Relaxed structures: I41/amd TiO2(101) on Pnma MoO3(100)

3 cells of TiO2(101) on 4 of MoO3(100), with [11-1] along [011]; the film is strained by +3.9% and −4.8% in the plane and +0.8% along its normal. The learned potential PET-MAD placed the film on the substrate, for up to three pairs of terminations. DFT then relaxed up to 6 Å on each side of the interface, with the rest of the substrate held and the rest of the film rigid, and the same atoms of each slab alone.

The interface (24 Mo, 144 O and 36 Ti atoms), relaxed in r2SCAN+rVV10:
204
Lattice="3.6869 3.9015 0 -7.3737 7.8029 0 0 0 56" pbc="T T F"
O -2.768 4.014 7.322
O 0.919 4.014 7.322
O -6.455 7.915 7.322
O -2.768 7.915 7.322
Mo -2.767 4.184 8.979
Mo 0.919 4.184 8.979
Mo -6.454 8.085 8.979
Mo -2.767 8.085 8.979
O 0.918 2.015 9.195
O -2.769 5.917 9.195
O 0.918 5.917 9.195
O -2.769 9.818 9.195
O -0.925 3.886 9.519
O 2.762 3.886 9.519
O -4.612 7.787 9.519
O -0.925 7.787 9.519
O -2.769 3.903 11.356
O 0.917 3.903 11.356
O -6.456 7.804 11.356
O -2.769 7.804 11.356
O -0.927 1.88 11.656
O -4.614 5.781 11.656
O -0.927 5.781 11.656
O -4.614 9.682 11.656
Mo -0.923 3.609 11.884
Mo 2.764 3.609 11.884
Mo -4.61 7.511 11.884
Mo -0.923 7.511 11.884
O -0.922 3.767 13.549
O 2.765 3.767 13.549
O -4.609 7.669 13.549
O -0.922 7.669 13.549
O 0.922 1.817 14.144
O -2.765 5.718 14.144
O 0.922 5.718 14.144
O -2.765 9.62 14.144
Mo 0.922 1.651 15.81
Mo -2.765 5.553 15.81
Mo 0.922 5.553 15.81
Mo -2.765 9.454 15.81
O -2.765 3.819 16.032
O 0.922 3.819 16.032
O -6.452 7.721 16.032
O -2.765 7.721 16.032
O -0.922 1.95 16.34
O -4.609 5.852 16.34
O -0.922 5.852 16.34
O -4.609 9.753 16.34
O 0.922 1.951 18.16
O -2.765 5.853 18.16
O 0.922 5.852 18.16
O -2.765 9.754 18.16
O -0.922 3.984 18.469
O 2.765 3.984 18.469
O -4.609 7.885 18.469
O -0.922 7.885 18.469
Mo -0.922 2.25 18.691
Mo -4.609 6.152 18.691
Mo -0.922 6.152 18.691
Mo -4.609 10.053 18.691
O -0.922 2.085 20.357
O -4.609 5.986 20.357
O -0.922 5.986 20.357
O -4.609 9.888 20.357
O -2.765 4.035 20.952
O 0.922 4.035 20.952
O -6.452 7.937 20.952
O -2.765 7.937 20.952
Mo -2.775 4.209 22.611
Mo 0.932 4.197 22.614
Mo -6.447 8.095 22.619
Mo -2.788 8.106 22.613
O 0.957 2.022 22.85
O -2.764 5.938 22.828
O 0.904 5.924 22.825
O -2.811 9.836 22.847
O -0.921 3.871 23.113
O -0.949 7.841 23.112
O 2.778 3.923 23.173
O -4.618 7.772 23.186
O -2.813 3.884 24.873
O 0.933 3.92 24.992
O -0.953 5.757 24.987
O -6.419 7.802 25.047
O -2.774 7.802 24.986
O -0.917 1.895 25.322
Mo -0.938 3.639 25.423
O -4.612 5.751 25.408
Mo -0.928 7.43 25.443
O -4.604 9.696 25.423
Mo 2.771 3.639 25.562
Mo -4.598 7.488 25.578
O -1.136 3.994 27.031
O -0.863 7.251 27.11
O 2.797 3.936 27.199
O -4.467 7.675 27.247
O 0.515 3.317 28.712
O -3.228 4.766 28.718
O -3.236 9.877 28.677
O 1.454 6.053 29.297
O -2.231 7.408 29.442
O -5.949 8.651 29.387
Ti -0.279 1.892 29.532
Ti -0.244 7.165 29.462
Ti -3.972 8.424 29.466
O -0.881 5.369 30.088
O -4.599 6.65 30.145
O 2.771 4.052 30.171
Ti 0.902 4.4 30.169
Ti -2.74 5.742 30.214
Ti -6.448 6.985 30.195
O -3.649 9.227 31.044
O 0.025 2.735 31.064
O -3.57 3.997 31.051
O 0.933 4.781 32.175
O -2.733 6.077 32.184
O -6.422 7.373 32.178
Ti 0.144 3.188 32.941
Ti -3.545 4.475 32.931
Ti -3.548 9.685 32.923
O 1.947 2.207 33.047
O -1.734 8.703 33.031
O -1.736 3.509 33.069
O -0.414 1.477 33.711
O -0.413 6.685 33.719
O -4.097 7.987 33.713
Ti 1.385 5.746 33.837
Ti -2.302 7.047 33.837
Ti -5.989 8.347 33.837
O 0.601 4.066 34.537
O -3.086 5.366 34.537
O -3.086 10.568 34.537
O 1.454 6.066 35.72
O -2.233 7.367 35.72
O -5.919 8.667 35.72
Ti 0.661 4.386 36.422
Ti -3.026 5.687 36.422
Ti -3.025 10.889 36.422
O 2.459 3.448 36.574
O -1.228 4.748 36.574
O -4.915 6.049 36.574
O 0.101 2.725 37.227
O -3.586 4.025 37.227
O -3.586 9.227 37.227
Ti -1.798 3.089 37.381
Ti -1.798 8.29 37.381
Ti -5.485 9.591 37.381
O 1.105 5.309 38.08
O -2.582 6.61 38.08
O -6.269 7.91 38.08
O 1.958 2.108 39.263
O -1.729 3.408 39.263
O -1.729 8.61 39.263
Ti 1.165 5.63 39.965
Ti -2.522 6.93 39.965
Ti -6.209 8.231 39.965
O -0.724 0.79 40.118
O -0.724 5.992 40.118
O -4.411 7.292 40.118
O 0.604 3.968 40.771
O -3.082 5.269 40.771
O -3.082 10.471 40.771
Ti 2.393 3.032 40.924
Ti -1.294 4.332 40.924
Ti -4.981 5.633 40.924
O -2.079 2.652 41.624
O -2.079 7.854 41.624
O -5.766 9.154 41.624
O 2.462 3.351 42.807
O -1.225 4.652 42.807
O -4.912 5.953 42.807
Ti -2.018 2.972 43.509
Ti -2.018 8.174 43.509
Ti -5.705 9.475 43.509
O -0.221 2.033 43.661
O -0.221 7.235 43.661
O -3.908 8.536 43.661
O 1.109 5.207 44.279
O -2.578 6.508 44.279
O -6.265 7.808 44.279
Ti 2.907 4.227 44.406
Ti -0.78 5.527 44.406
Ti -4.467 6.828 44.406
O 2.121 2.645 45.177
O -1.566 3.946 45.177
O -1.566 9.148 45.177
O -0.691 0.823 46.277
O -0.691 6.025 46.277
O -4.378 7.325 46.277
Ti 2.178 3.046 47.188
O 0.308 3.411 47.236
Ti -1.509 4.347 47.188
O -3.378 4.711 47.236
Ti -5.196 5.647 47.188
O -3.378 9.913 47.236
Ti -0.343 1.632 47.814
Ti -0.343 6.834 47.814
Ti -4.03 8.134 47.814
O -2.054 2.683 47.983
O -2.054 7.885 47.983
O -5.741 9.185 47.983
O 2.673 4.073 48.652
O -1.014 5.373 48.652
O -4.701 6.674 48.652

The strained slab of I41/amd TiO2(101) alone (72 O and 36 Ti atoms), relaxed in r2SCAN+rVV10:
108
Lattice="3.6869 3.9015 0 -7.3737 7.8029 0 0 0 33.6" pbc="T T F"
O 0.294 3.28 6.817
O -3.393 4.58 6.817
O -3.393 9.782 6.817
O 1.332 5.969 7.491
O -2.354 7.27 7.491
O -6.041 8.57 7.491
Ti -0.379 1.83 7.646
Ti -0.379 7.032 7.646
Ti -4.066 8.332 7.646
O 2.655 3.945 8.236
O -1.032 5.246 8.236
O -4.718 6.546 8.236
Ti 0.797 4.309 8.289
Ti -2.89 5.61 8.288
Ti -2.89 10.812 8.289
O -0.027 2.623 9.193
O -0.027 7.825 9.193
O -3.714 9.125 9.193
O 0.839 4.711 10.289
O -2.848 6.012 10.289
O -6.535 7.312 10.289
Ti 0.057 3.13 11.062
Ti -3.63 4.43 11.062
Ti -3.63 9.632 11.062
O 1.859 2.147 11.18
O -1.828 3.448 11.179
O -1.828 8.65 11.179
O -0.509 1.419 11.84
O -0.509 6.621 11.84
O -4.196 7.921 11.84
Ti 1.301 5.688 11.96
Ti -2.386 6.988 11.96
Ti -6.073 8.289 11.96
O 0.516 4.007 12.66
O -3.17 5.308 12.66
O -3.171 10.51 12.66
O 1.37 6.008 13.842
O -2.317 7.308 13.842
O -6.004 8.609 13.842
Ti 0.577 4.328 14.544
Ti -3.11 5.628 14.544
Ti -3.11 10.83 14.544
O 2.374 3.389 14.697
O -1.312 4.689 14.697
O -4.999 5.99 14.697
O 0.016 2.666 15.35
O -3.67 3.967 15.35
O -3.671 9.169 15.35
Ti -1.882 3.03 15.504
Ti -1.882 8.232 15.504
Ti -5.569 9.532 15.504
O 1.02 5.251 16.203
O -2.667 6.551 16.203
O -6.354 7.852 16.203
O 1.873 2.049 17.386
O -1.813 3.35 17.386
O -1.813 8.552 17.386
Ti 1.081 5.571 18.088
Ti -2.606 6.872 18.088
Ti -6.293 8.172 18.088
O 2.878 4.632 18.241
O -0.809 5.933 18.241
O -4.496 7.233 18.241
O 0.52 3.91 18.893
O -3.167 5.21 18.893
O -3.167 10.412 18.893
Ti 2.308 2.973 19.047
Ti -1.379 4.274 19.047
Ti -5.066 5.574 19.047
O -2.163 2.593 19.747
O -2.163 7.795 19.747
O -5.85 9.095 19.747
O 2.377 3.293 20.93
O -1.31 4.593 20.93
O -4.997 5.894 20.93
Ti -2.103 2.913 21.632
Ti -2.103 8.115 21.632
Ti -5.79 9.416 21.632
O -0.305 1.975 21.784
O -0.305 7.176 21.784
O -3.992 8.477 21.784
O 1.024 5.148 22.402
O -2.663 6.449 22.402
O -6.35 7.749 22.402
Ti 2.822 4.168 22.529
Ti -0.864 5.469 22.529
Ti -4.551 6.769 22.529
O 2.036 2.587 23.3
O -1.651 3.887 23.3
O -1.651 9.089 23.3
O 2.911 4.666 24.4
O -0.775 5.966 24.4
O -4.462 7.267 24.4
Ti 2.093 2.987 25.311
Ti -1.594 4.288 25.311
Ti -5.281 5.588 25.311
O 0.224 3.352 25.359
O -3.463 4.653 25.359
O -3.463 9.854 25.359
Ti -0.427 1.573 25.936
Ti -0.427 6.775 25.936
Ti -4.114 8.076 25.936
O -2.138 2.624 26.106
O -2.138 7.826 26.106
O -5.825 9.126 26.106
O 2.588 4.014 26.774
O -1.099 5.315 26.774
O -4.785 6.615 26.774
